Relaxed structures from a DFT study of these cases:
- MoO2Cl2 adsorbed on a full inhibitor layer of acetylacetone (enol) (bound by Hacac → C5H7O2* + ½ H2; 2.5 per nm²) on bare Ru(0001)
- the reaction [C5H6O2]H* + MoO2Cl2 → [C5H6O2]MoOCl2(OH)* at a full inhibitor layer of acetylacetone (enol) (bound by Hacac → C5H7O2* + ½ H2; 2.5 per nm²) on bare Ru(0001)
- the reaction MoO2Cl2 → MoO2Cl* + Cl* at a full inhibitor layer of acetylacetone (enol) (bound by Hacac → C5H7O2* + ½ H2; 2.5 per nm²) on bare Ru(0001)
- the reaction MoO2Cl2 → MoOCl2* + O* at a full inhibitor layer of acetylacetone (enol) (bound by Hacac → C5H7O2* + ½ H2; 2.5 per nm²) on bare Ru(0001)
- MoO2Cl2 adsorbed on a full inhibitor layer of acetylacetone (enol) (bound by Hacac → C5H7O2* + ½ H2; 2.5 per nm²), less one molecule per cell, on bare Ru(0001)
- the reaction MoO2Cl2 → MoO2Cl* + Cl* at a full inhibitor layer of acetylacetone (enol) (bound by Hacac → C5H7O2* + ½ H2; 2.5 per nm²), less one molecule per cell, on bare Ru(0001)

They can include metastable forms and reference structures, such as a clean host or a free molecule. Learned potentials proposed many of the starting structures, and made any amorphous part.

A slab (C20Cl2H28MoO10Ru100), relaxed in r2SCAN+rVV10 with the first 50 atoms held:
161
Lattice="13.485 0 0 -6.7425 11.6784 0 0 0 27.5" pbc="T T F"
Ru 0 1.557 6
Ru 2.697 1.557 6
Ru 5.394 1.557 6
Ru 8.091 1.557 6
Ru 10.788 1.557 6
Ru -1.349 3.893 6
Ru 1.348 3.893 6
Ru 4.045 3.893 6
Ru 6.742 3.893 6
Ru 9.439 3.893 6
Ru -2.697 6.229 6
Ru 0 6.229 6
Ru 2.697 6.229 6
Ru 5.394 6.229 6
Ru 8.091 6.229 6
Ru -4.046 8.564 6
Ru -1.349 8.564 6
Ru 1.348 8.564 6
Ru 4.045 8.564 6
Ru 6.742 8.564 6
Ru -5.394 10.9 6
Ru -2.697 10.9 6
Ru 0 10.9 6
Ru 2.697 10.9 6
Ru 5.394 10.9 6
Ru 1.348 0.779 8.126
Ru 4.045 0.779 8.126
Ru 6.742 0.779 8.126
Ru 9.439 0.779 8.126
Ru 12.136 0.779 8.126
Ru 0 3.114 8.126
Ru 2.697 3.114 8.126
Ru 5.394 3.114 8.126
Ru 8.091 3.114 8.126
Ru 10.788 3.114 8.126
Ru -1.349 5.45 8.126
Ru 1.348 5.45 8.126
Ru 4.045 5.45 8.126
Ru 6.742 5.45 8.126
Ru 9.439 5.45 8.126
Ru -2.697 7.786 8.126
Ru 0 7.786 8.126
Ru 2.697 7.786 8.126
Ru 5.394 7.786 8.126
Ru 8.091 7.786 8.126
Ru -4.046 10.121 8.126
Ru -1.349 10.121 8.126
Ru 1.348 10.121 8.126
Ru 4.045 10.121 8.126
Ru 6.742 10.121 8.126
Ru -0.001 1.554 10.248
Ru -1.344 3.897 10.249
Ru 1.355 3.892 10.24
Ru 4.044 3.891 10.238
Ru 2.713 6.221 10.239
Ru 5.398 6.227 10.237
Ru -4.051 8.547 10.244
Ru 1.343 8.572 10.247
Ru -5.416 10.908 10.245
Ru 0 10.906 10.25
Ru 2.705 10.912 10.234
Ru 5.387 10.902 10.249
Ru 2.696 1.544 10.25
Ru 5.402 1.548 10.253
Ru 8.096 1.555 10.257
Ru 10.793 1.562 10.255
Ru 6.746 3.897 10.254
Ru 9.443 3.902 10.264
Ru -2.709 6.226 10.255
Ru 0.009 6.222 10.257
Ru 8.091 6.24 10.26
Ru -1.351 8.573 10.259
Ru 4.04 8.555 10.267
Ru 6.74 8.569 10.277
Ru -2.688 10.901 10.259
Ru -4.075 10.135 12.24
Ru 1.335 0.8 12.331
Ru 4.042 0.825 12.307
Ru 6.734 0.762 12.319
Ru 12.161 0.759 12.275
Ru 0 3.106 12.266
Ru 2.699 3.106 12.258
Ru 5.411 3.102 12.258
Ru 8.076 3.119 12.313
Ru 10.846 3.117 12.309
Ru -1.329 5.446 12.272
Ru 1.309 5.444 12.34
Ru 6.746 5.428 12.277
Ru -2.663 7.769 12.287
Ru -0.014 7.78 12.262
Ru 2.666 7.788 12.3
Ru 5.365 7.771 12.325
Ru 1.374 10.101 12.299
Ru 4.067 10.125 12.275
Ru 6.689 10.143 12.307
Ru 9.517 0.798 12.403
Ru 4.095 5.367 12.426
Ru 9.466 5.445 12.361
Ru 8.042 7.816 12.421
Ru -1.371 10.109 12.378
O 6.995 0.59 14.418
C 9.472 1.967 14.42
H 11.174 3.413 14.351
C 4.818 5.807 14.424
C 2.32 6.16 14.431
O 2.53 7.478 14.386
O -2.873 7.795 14.436
C 8.029 9.063 14.402
H -3.553 9.25 14.403
O -4.313 9.891 14.373
O -1.523 9.877 14.379
C 1.372 11.547 14.442
H 4.026 0.004 14.477
O 1.513 1.017 14.458
C 3.893 1.095 14.472
O 8.287 2.717 14.49
H 6.892 5.106 14.517
C 3.487 5.304 14.511
C 1.01 5.62 14.514
C 9.699 5.612 14.545
C -3.984 7.016 14.487
O 5.016 7.212 14.518
C 1.418 10.123 14.457
C 9.374 0.563 14.552
H 7.564 1.985 14.579
H 4.06 7.565 14.589
C 8.224 7.663 14.58
H 6.569 10.679 14.582
H 0.235 6.311 14.826
H 0.568 9.587 14.836
H 2.363 9.722 14.809
H 3.338 4.307 14.912
H 0.918 4.615 14.912
H -2.79 5.355 14.897
H 10.218 0.02 14.96
C 2.611 1.451 15.007
H 4.73 1.553 14.996
C 10.668 2.654 14.992
H 8.909 5.015 14.989
H 7.41 7.114 15.03
H 5.681 3.976 15.109
C 5.935 5.037 15.063
C 6.908 9.769 15.104
H 11.426 1.92 15.248
H 0.416 1.755 15.299
H 6.064 9.102 15.254
H 10.372 3.205 15.89
Mo -1.708 8.96 15.921
O 0.143 2.37 16.053
H 6.119 5.41 16.078
O -0.503 7.809 16.125
H 7.3 10.106 16.071
C 2.492 2.292 16.157
C 1.282 2.726 16.632
H 3.394 2.586 16.676
Cl -3.57 8.539 17.268
Cl -1.018 10.665 17.298
H 0.654 4.574 17.447
C 1.116 3.642 17.786
H 2.069 3.866 18.257
H 0.44 3.199 18.52

A slab (C20Cl2H28MoO10Ru100, net moment 0.5 μB), relaxed in r2SCAN+rVV10 with the first 50 atoms held:
161
Lattice="13.485 0 0 -6.7425 11.6784 0 0 0 27.5" pbc="T T F"
Ru 0 1.557 6
Ru 2.697 1.557 6
Ru 5.394 1.557 6
Ru 8.091 1.557 6
Ru 10.788 1.557 6
Ru -1.349 3.893 6
Ru 1.348 3.893 6
Ru 4.045 3.893 6
Ru 6.742 3.893 6
Ru 9.439 3.893 6
Ru -2.697 6.229 6
Ru 0 6.229 6
Ru 2.697 6.229 6
Ru 5.394 6.229 6
Ru 8.091 6.229 6
Ru -4.046 8.564 6
Ru -1.349 8.564 6
Ru 1.348 8.564 6
Ru 4.045 8.564 6
Ru 6.742 8.564 6
Ru -5.394 10.9 6
Ru -2.697 10.9 6
Ru 0 10.9 6
Ru 2.697 10.9 6
Ru 5.394 10.9 6
Ru 1.348 0.779 8.126
Ru 4.045 0.779 8.126
Ru 6.742 0.779 8.126
Ru 9.439 0.779 8.126
Ru 12.136 0.779 8.126
Ru 0 3.114 8.126
Ru 2.697 3.114 8.126
Ru 5.394 3.114 8.126
Ru 8.091 3.114 8.126
Ru 10.788 3.114 8.126
Ru -1.349 5.45 8.126
Ru 1.348 5.45 8.126
Ru 4.045 5.45 8.126
Ru 6.742 5.45 8.126
Ru 9.439 5.45 8.126
Ru -2.697 7.786 8.126
Ru 0 7.786 8.126
Ru 2.697 7.786 8.126
Ru 5.394 7.786 8.126
Ru 8.091 7.786 8.126
Ru -4.046 10.121 8.126
Ru -1.349 10.121 8.126
Ru 1.348 10.121 8.126
Ru 4.045 10.121 8.126
Ru 6.742 10.121 8.126
Ru 2.696 1.543 10.25
Ru -0.001 1.553 10.246
Ru -1.343 3.898 10.249
Ru 1.355 3.892 10.241
Ru 4.045 3.891 10.239
Ru 2.713 6.22 10.24
Ru 5.398 6.228 10.237
Ru -4.052 8.548 10.244
Ru 1.346 8.57 10.247
Ru -5.416 10.909 10.245
Ru 2.705 10.911 10.236
Ru 5.388 10.902 10.25
Ru 5.402 1.549 10.253
Ru 8.097 1.555 10.256
Ru 10.795 1.561 10.256
Ru 6.746 3.895 10.255
Ru 9.442 3.902 10.265
Ru -2.708 6.224 10.255
Ru 0.009 6.222 10.258
Ru 8.093 6.238 10.262
Ru -1.351 8.575 10.264
Ru 4.041 8.554 10.266
Ru 6.739 8.568 10.279
Ru -2.687 10.901 10.254
Ru 0 10.904 10.251
Ru -4.071 10.137 12.236
Ru 1.338 0.802 12.329
Ru 4.043 0.824 12.302
Ru 6.735 0.763 12.317
Ru 12.163 0.76 12.274
Ru 0.001 3.105 12.265
Ru 2.7 3.104 12.259
Ru 5.411 3.101 12.258
Ru 8.076 3.12 12.312
Ru 10.844 3.116 12.313
Ru -1.328 5.445 12.273
Ru 1.31 5.444 12.34
Ru 6.745 5.427 12.277
Ru -2.666 7.77 12.289
Ru -0.012 7.779 12.265
Ru 2.667 7.786 12.301
Ru 5.365 7.77 12.324
Ru 1.372 10.101 12.299
Ru 4.066 10.123 12.275
Ru 6.689 10.143 12.315
Ru 9.515 0.79 12.39
Ru 4.093 5.369 12.427
Ru 9.466 5.444 12.363
Ru 8.047 7.811 12.409
Ru -1.368 10.108 12.363
H 11.174 3.431 14.324
O 7.002 0.604 14.412
C 9.473 1.979 14.414
C 4.825 5.812 14.425
C 2.326 6.159 14.431
O 2.532 7.478 14.387
O -2.868 7.797 14.416
C 8.042 9.078 14.388
H -3.536 9.29 14.432
O -4.311 9.909 14.356
O -1.553 9.932 14.385
C 1.377 11.557 14.435
H 4.07 0.036 14.48
C 9.379 0.573 14.542
O 1.522 1.009 14.452
C 3.902 1.125 14.459
O 8.287 2.722 14.486
H 6.903 5.122 14.512
C 3.496 5.305 14.514
C 1.018 5.614 14.516
C 9.696 5.619 14.541
C -3.978 7.027 14.474
O 5.019 7.217 14.518
C 1.417 10.132 14.452
H 6.537 10.671 14.49
H 7.565 1.982 14.574
H 4.064 7.568 14.591
C 8.23 7.678 14.569
H 0.242 6.3 14.837
H 0.561 9.607 14.835
H 2.359 9.726 14.81
H 3.35 4.308 14.916
H 0.937 4.607 14.913
H -2.793 5.365 14.894
H 10.224 0.033 14.953
C 2.615 1.456 15.001
H 4.729 1.608 14.977
C 10.671 2.669 14.969
H 8.906 5.031 14.998
H 7.414 7.135 15.023
C 6.902 9.787 15.05
H 5.699 3.983 15.1
C 5.946 5.045 15.057
H 11.434 1.939 15.223
H 6.073 9.11 15.232
H 0.418 1.725 15.302
H 10.384 3.228 15.866
Mo -1.651 8.962 15.928
H 7.282 10.188 15.997
O 0.137 2.33 16.061
H 6.129 5.414 16.074
C 2.488 2.284 16.159
O -0.565 7.695 16.158
C 1.272 2.698 16.64
H 3.386 2.586 16.678
Cl -3.562 8.751 17.257
Cl -0.778 10.603 17.297
H 0.592 4.515 17.486
C 1.097 3.598 17.804
H 2.051 3.853 18.258
H 0.454 3.121 18.548

A slab (C20Cl2H28MoO10Ru100), relaxed in r2SCAN+rVV10 with the first 50 atoms held:
161
Lattice="13.485 0 0 -6.7425 11.6784 0 0 0 27.5" pbc="T T F"
Ru 0 1.557 6
Ru 2.697 1.557 6
Ru 5.394 1.557 6
Ru 8.091 1.557 6
Ru 10.788 1.557 6
Ru -1.349 3.893 6
Ru 1.348 3.893 6
Ru 4.045 3.893 6
Ru 6.742 3.893 6
Ru 9.439 3.893 6
Ru -2.697 6.229 6
Ru 0 6.229 6
Ru 2.697 6.229 6
Ru 5.394 6.229 6
Ru 8.091 6.229 6
Ru -4.046 8.564 6
Ru -1.349 8.564 6
Ru 1.348 8.564 6
Ru 4.045 8.564 6
Ru 6.742 8.564 6
Ru -5.394 10.9 6
Ru -2.697 10.9 6
Ru 0 10.9 6
Ru 2.697 10.9 6
Ru 5.394 10.9 6
Ru 1.348 0.779 8.126
Ru 4.045 0.779 8.126
Ru 6.742 0.779 8.126
Ru 9.439 0.779 8.126
Ru 12.136 0.779 8.126
Ru 0 3.114 8.126
Ru 2.697 3.114 8.126
Ru 5.394 3.114 8.126
Ru 8.091 3.114 8.126
Ru 10.788 3.114 8.126
Ru -1.349 5.45 8.126
Ru 1.348 5.45 8.126
Ru 4.045 5.45 8.126
Ru 6.742 5.45 8.126
Ru 9.439 5.45 8.126
Ru -2.697 7.786 8.126
Ru 0 7.786 8.126
Ru 2.697 7.786 8.126
Ru 5.394 7.786 8.126
Ru 8.091 7.786 8.126
Ru -4.046 10.121 8.126
Ru -1.349 10.121 8.126
Ru 1.348 10.121 8.126
Ru 4.045 10.121 8.126
Ru 6.742 10.121 8.126
Ru -1.346 3.895 10.245
Ru 1.358 3.888 10.232
Ru 4.036 3.9 10.249
Ru -0.003 6.228 10.237
Ru 2.705 6.227 10.232
Ru -1.347 8.572 10.243
Ru 0.007 10.906 10.245
Ru 2.689 10.913 10.235
Ru 5.388 10.912 10.239
Ru 0.002 1.547 10.259
Ru 2.695 1.545 10.274
Ru 10.786 1.55 10.256
Ru 5.394 1.554 10.257
Ru 8.099 1.553 10.262
Ru 6.748 3.9 10.252
Ru 9.438 3.895 10.252
Ru -2.704 6.217 10.251
Ru 5.39 6.221 10.252
Ru 8.092 6.234 10.268
Ru 4.022 8.542 10.259
Ru -4.053 8.558 10.261
Ru 1.359 8.561 10.257
Ru 6.753 8.56 10.256
Ru -5.39 10.898 10.283
Ru -2.711 10.902 10.263
Ru 1.342 0.788 12.347
Ru 4.04 0.809 12.334
Ru 6.714 0.762 12.301
Ru 12.155 0.789 12.282
Ru -0.011 3.085 12.263
Ru 2.706 3.126 12.283
Ru 5.415 3.115 12.267
Ru 8.087 3.121 12.315
Ru 10.837 3.11 12.281
Ru -1.325 5.438 12.27
Ru 6.733 5.441 12.283
Ru 9.449 5.43 12.343
Ru -2.644 7.769 12.274
Ru -0.012 7.804 12.253
Ru 2.665 7.756 12.342
Ru 5.385 7.793 12.28
Ru -4.039 10.092 12.336
Ru -1.348 10.111 12.262
Ru 1.321 10.085 12.325
Ru 4.041 10.107 12.26
Ru 6.695 10.133 12.29
Ru 9.496 0.815 12.438
Ru 1.259 5.435 12.371
Ru 8.071 7.779 12.372
Ru 4.128 5.405 12.458
Cl 5.226 9.392 14.242
C 3.053 4.853 14.305
C 1.906 5.756 14.345
O 6.854 0.602 14.4
C 9.415 1.825 14.439
C -4.035 7 14.41
C 1.181 11.487 14.446
O 1.503 0.942 14.469
C 3.884 0.924 14.511
O 8.277 2.665 14.497
H 11.06 3.288 14.498
H 2.812 3.804 14.531
C 0.558 5.292 14.466
C 9.518 5.584 14.504
O -2.813 7.647 14.468
O -4.035 9.838 14.537
C 1.041 10.069 14.489
H -2.773 11.509 14.513
C 9.227 0.42 14.561
H 7.508 2.004 14.579
C 4.417 5.26 14.566
O 2.187 7.112 14.569
C 8.27 7.801 14.65
H -3.025 8.63 14.573
H 5.266 3.282 14.671
H 4.851 7.199 14.694
H 0.394 4.277 14.817
H -0.171 6.017 14.82
H 0.078 9.698 14.831
H 8.643 5.09 14.914
H 10.458 5.231 14.916
H 1.89 9.546 14.917
C -5.04 9.168 14.999
H 3.285 11.497 14.977
C 2.606 1.284 15.064
H 4.722 1.342 15.059
C 10.613 2.457 15.074
H 6.401 4.588 15.061
H 7.439 7.277 15.11
H 11.395 1.714 15.217
C 5.364 4.259 15.165
O 4.581 6.499 15.321
H 0.409 1.627 15.363
H -6.211 10.793 15.731
H 10.327 2.878 16.045
C 7.648 9.827 16.071
O 0.148 2.182 16.164
H 5.149 4.122 16.233
C 2.497 2.037 16.274
H 6.834 9.21 16.442
Mo 2.794 7.212 16.472
H 3.401 2.299 16.805
C 1.294 2.473 16.769
O 3.742 8.533 16.936
H -5.136 10.029 16.889
Cl 0.684 7.77 17.218
O 3.112 5.846 17.425
H 0.684 4.269 17.701
C 1.143 3.315 17.979
H 2.102 3.52 18.446
H 0.471 2.828 18.689

A slab (C20Cl2H28MoO10Ru100), relaxed in r2SCAN+rVV10 with the first 50 atoms held:
161
Lattice="13.485 0 0 -6.7425 11.6784 0 0 0 27.5" pbc="T T F"
Ru 0 1.557 6
Ru 2.697 1.557 6
Ru 5.394 1.557 6
Ru 8.091 1.557 6
Ru 10.788 1.557 6
Ru -1.349 3.893 6
Ru 1.348 3.893 6
Ru 4.045 3.893 6
Ru 6.742 3.893 6
Ru 9.439 3.893 6
Ru -2.697 6.229 6
Ru 0 6.229 6
Ru 2.697 6.229 6
Ru 5.394 6.229 6
Ru 8.091 6.229 6
Ru -4.046 8.564 6
Ru -1.349 8.564 6
Ru 1.348 8.564 6
Ru 4.045 8.564 6
Ru 6.742 8.564 6
Ru -5.394 10.9 6
Ru -2.697 10.9 6
Ru 0 10.9 6
Ru 2.697 10.9 6
Ru 5.394 10.9 6
Ru 1.348 0.779 8.126
Ru 4.045 0.779 8.126
Ru 6.742 0.779 8.126
Ru 9.439 0.779 8.126
Ru 12.136 0.779 8.126
Ru 0 3.114 8.126
Ru 2.697 3.114 8.126
Ru 5.394 3.114 8.126
Ru 8.091 3.114 8.126
Ru 10.788 3.114 8.126
Ru -1.349 5.45 8.126
Ru 1.348 5.45 8.126
Ru 4.045 5.45 8.126
Ru 6.742 5.45 8.126
Ru 9.439 5.45 8.126
Ru -2.697 7.786 8.126
Ru 0 7.786 8.126
Ru 2.697 7.786 8.126
Ru 5.394 7.786 8.126
Ru 8.091 7.786 8.126
Ru -4.046 10.121 8.126
Ru -1.349 10.121 8.126
Ru 1.348 10.121 8.126
Ru 4.045 10.121 8.126
Ru 6.742 10.121 8.126
Ru 5.388 1.555 10.248
Ru 1.346 3.885 10.235
Ru 6.752 3.891 10.249
Ru 9.443 3.887 10.245
Ru -0.011 6.24 10.225
Ru 2.707 6.242 10.233
Ru 5.384 6.225 10.246
Ru 8.095 6.225 10.241
Ru -1.349 8.569 10.244
Ru -5.394 10.892 10.221
Ru -2.691 10.906 10.242
Ru 2.71 10.902 10.221
Ru 5.406 10.92 10.196
Ru 8.098 1.54 10.27
Ru -0.013 1.552 10.253
Ru 2.685 1.552 10.266
Ru 10.775 1.551 10.258
Ru -1.35 3.896 10.256
Ru 4.044 3.893 10.257
Ru -2.705 6.226 10.256
Ru -4.063 8.557 10.263
Ru 1.375 8.57 10.291
Ru 4.035 8.554 10.271
Ru 6.747 8.572 10.257
Ru 0.026 10.898 10.254
Ru 4.001 0.745 12.33
Ru 12.102 0.727 12.286
Ru 1.297 0.774 12.328
Ru 6.692 0.77 12.295
Ru -0.027 3.091 12.275
Ru 2.701 3.116 12.295
Ru 5.401 3.102 12.273
Ru 8.091 3.123 12.311
Ru 10.825 3.119 12.282
Ru 1.26 5.421 12.296
Ru 6.707 5.441 12.264
Ru -1.35 5.453 12.274
Ru 9.429 5.474 12.331
Ru 5.409 7.74 12.322
Ru -2.674 7.786 12.316
Ru -0.051 7.777 12.259
Ru -1.335 10.105 12.26
Ru -4.02 10.151 12.292
Ru 4.033 10.169 12.315
Ru 4.08 5.373 12.364
Ru 8.097 7.742 12.362
Ru 6.734 10.152 12.373
Ru 9.464 0.866 12.478
Ru 2.658 7.697 12.53
Ru 1.316 10.067 12.537
O 2.894 9.359 13.638
C 3.066 4.637 14.229
C 8.76 6.4 14.187
H 8.204 7.419 14.206
H -3.772 10.34 14.212
C -3.213 11.337 14.202
H 2.736 3.561 14.286
O 6.678 0.777 14.404
C 0.637 5.252 14.429
C 2 5.649 14.354
O -2.728 7.658 14.445
O 5.443 8.04 14.363
O 1.446 0.76 14.462
C 9.313 1.794 14.473
O 8.227 2.71 14.49
H 5.13 2.873 14.492
O 2.382 6.921 14.5
Mo 6.399 9.496 14.548
C 0.925 11.563 14.507
C 9.023 0.4 14.591
H 7.417 2.092 14.56
H 10.788 3.366 14.64
C 0.568 10.179 14.596
H 8.109 5.721 14.743
H -2.276 11.167 14.732
H 0.417 4.238 14.751
C 4.335 4.863 14.826
H -0.056 6.009 14.781
H -0.491 10.015 14.799
C 2.665 0.602 14.881
C -3.47 6.674 14.861
H 6.329 4.115 15.022
H 3.045 11.424 14.992
H 11.365 1.737 15.103
C 10.512 2.411 15.122
C 5.302 3.768 15.118
H 1.231 9.499 15.121
H 3.883 6.622 15.324
H 0.859 1.793 15.517
O 4.559 5.938 15.573
H -1.592 7.699 15.584
Cl 5.374 11.062 15.905
C 3.094 1.34 16.02
C -3.046 5.922 15.992
Cl -5.288 9.273 16.007
H 10.273 2.653 16.166
H 5.16 3.44 16.156
O 1.01 2.421 16.288
H 9.83 5.092 16.319
H 4.099 1.187 16.388
O -1.162 7.289 16.389
C 2.268 2.224 16.664
C -1.915 6.239 16.696
H 2.661 4.117 17.526
H -0.45 4.992 17.562
C 2.684 3.061 17.816
C -1.403 5.45 17.843
H -2.099 4.665 18.129
H 3.685 2.808 18.155
H 1.979 2.938 18.641
H -1.211 6.104 18.695

A slab (C20Cl2H28MoO10Ru100), relaxed in r2SCAN+rVV10 with the first 50 atoms held:
161
Lattice="13.485 0 0 -6.7425 11.6784 0 0 0 27.5" pbc="T T F"
Ru 0 1.557 6
Ru 2.697 1.557 6
Ru 5.394 1.557 6
Ru 8.091 1.557 6
Ru 10.788 1.557 6
Ru -1.349 3.893 6
Ru 1.348 3.893 6
Ru 4.045 3.893 6
Ru 6.742 3.893 6
Ru 9.439 3.893 6
Ru -2.697 6.229 6
Ru 0 6.229 6
Ru 2.697 6.229 6
Ru 5.394 6.229 6
Ru 8.091 6.229 6
Ru -4.046 8.564 6
Ru -1.349 8.564 6
Ru 1.348 8.564 6
Ru 4.045 8.564 6
Ru 6.742 8.564 6
Ru -5.394 10.9 6
Ru -2.697 10.9 6
Ru 0 10.9 6
Ru 2.697 10.9 6
Ru 5.394 10.9 6
Ru 1.348 0.779 8.126
Ru 4.045 0.779 8.126
Ru 6.742 0.779 8.126
Ru 9.439 0.779 8.126
Ru 12.136 0.779 8.126
Ru 0 3.114 8.126
Ru 2.697 3.114 8.126
Ru 5.394 3.114 8.126
Ru 8.091 3.114 8.126
Ru 10.788 3.114 8.126
Ru -1.349 5.45 8.126
Ru 1.348 5.45 8.126
Ru 4.045 5.45 8.126
Ru 6.742 5.45 8.126
Ru 9.439 5.45 8.126
Ru -2.697 7.786 8.126
Ru 0 7.786 8.126
Ru 2.697 7.786 8.126
Ru 5.394 7.786 8.126
Ru 8.091 7.786 8.126
Ru -4.046 10.121 8.126
Ru -1.349 10.121 8.126
Ru 1.348 10.121 8.126
Ru 4.045 10.121 8.126
Ru 6.742 10.121 8.126
Ru -0.001 1.554 10.243
Ru 2.684 1.556 10.241
Ru 5.407 1.553 10.244
Ru 1.358 3.896 10.24
Ru 2.711 6.215 10.245
Ru 5.394 6.225 10.237
Ru -4.046 8.558 10.249
Ru 1.346 8.573 10.246
Ru -2.703 10.887 10.246
Ru 0.008 10.905 10.245
Ru 2.705 10.911 10.238
Ru 8.1 1.556 10.256
Ru 10.792 1.555 10.257
Ru -1.342 3.896 10.253
Ru 4.035 3.896 10.251
Ru 6.745 3.892 10.252
Ru 9.443 3.896 10.26
Ru -2.702 6.225 10.251
Ru 0.011 6.219 10.262
Ru 8.096 6.228 10.255
Ru -1.346 8.565 10.256
Ru 4.044 8.558 10.261
Ru 6.738 8.567 10.273
Ru -5.403 10.899 10.266
Ru 5.388 10.902 10.25
Ru 1.312 0.794 12.317
Ru 4.03 0.798 12.259
Ru 6.736 0.771 12.302
Ru 12.152 0.77 12.273
Ru 2.733 3.046 12.331
Ru -0.001 3.106 12.268
Ru 5.415 3.111 12.253
Ru 8.075 3.121 12.311
Ru 10.85 3.113 12.299
Ru -1.328 5.441 12.275
Ru 6.746 5.425 12.271
Ru 9.467 5.437 12.348
Ru -2.652 7.781 12.3
Ru 0 7.778 12.266
Ru 2.674 7.798 12.291
Ru 5.37 7.769 12.316
Ru 8.071 7.774 12.321
Ru -4.043 10.119 12.305
Ru -1.376 10.127 12.291
Ru 1.358 10.103 12.314
Ru 4.064 10.129 12.275
Ru 6.692 10.136 12.337
Ru 9.504 0.807 12.421
Ru 4.094 5.383 12.445
Ru 1.309 5.454 12.359
H 3.917 0.874 14.152
C 3.519 1.955 14.178
O -1.549 10.295 14.348
H 6.526 10.652 14.266
O 6.925 0.563 14.431
O 1.373 1 14.431
C 9.429 1.931 14.424
H 11.076 3.415 14.375
C 4.83 5.885 14.439
C 2.335 6.258 14.447
C -3.966 7.044 14.413
O 2.567 7.568 14.38
O -2.806 7.731 14.425
C -5.277 9.187 14.444
O -4.175 9.929 14.411
O 8.258 2.714 14.496
H 6.899 5.195 14.523
C 3.496 5.396 14.536
C 9.634 5.626 14.513
C 1.008 5.76 14.54
O 5.041 7.29 14.496
C 8.27 7.76 14.467
C 1.324 10.089 14.496
C 1.31 11.51 14.455
C 9.311 0.526 14.563
H 7.519 2.033 14.602
H 4.089 7.652 14.571
H -1.042 11.105 14.603
H 4.272 2.506 14.746
H 0.257 6.495 14.829
H 2.262 9.676 14.845
C 2.266 1.819 14.896
H 3.338 4.409 14.944
H -2.881 5.335 14.905
H 7.426 7.252 14.912
H 0.458 9.566 14.877
C 6.974 9.862 14.944
C 10.618 2.621 15.004
H 0.88 4.778 14.985
H 8.807 5.09 14.964
H 3.404 11.657 14.982
C 5.954 5.139 15.089
H 11.402 1.903 15.227
H 5.714 4.08 15.184
H 6.197 9.15 15.206
H 0.243 1.125 15.522
Mo -2.413 9.282 15.812
H 7.265 10.46 15.814
H 10.319 3.134 15.925
C 2.009 2.494 16.122
H 6.155 5.555 16.084
O -0.11 1.501 16.386
O -1.085 8.481 16.425
H 2.783 3.107 16.56
C 0.846 2.311 16.823
Cl -2.458 11.345 16.918
Cl -4.11 8.489 17.247
H -0.391 3.53 18.035
C 0.542 2.966 18.116
H 1.341 3.635 18.422
H 0.389 2.206 18.886
